Relaxed crystal structures

Mn3RuSi4 (R3), relaxed in r2SCAN:
{"group": "R3", "cell": {"a": 6.534, "c": 7.988}, "sites": [["Ru", "3a", 0, 0, 0.134], ["Mn", "9b", 0.3541, 0.4351, 0.2848], ["Si", "3a", 0, 0, 0.8412], ["Si", "9b", 0.961, 0.2244, 0.3843]]}

Mn3PtSi4 (R3), relaxed in r2SCAN:
{"group": "R3", "cell": {"a": 6.538, "c": 8.121}, "sites": [["Pt", "3a", 0, 0, 0.137], ["Mn", "9b", 0.3526, 0.4309, 0.2858], ["Si", "3a", 0, 0, 0.8364], ["Si", "9b", 0.9689, 0.2294, 0.3949]]}
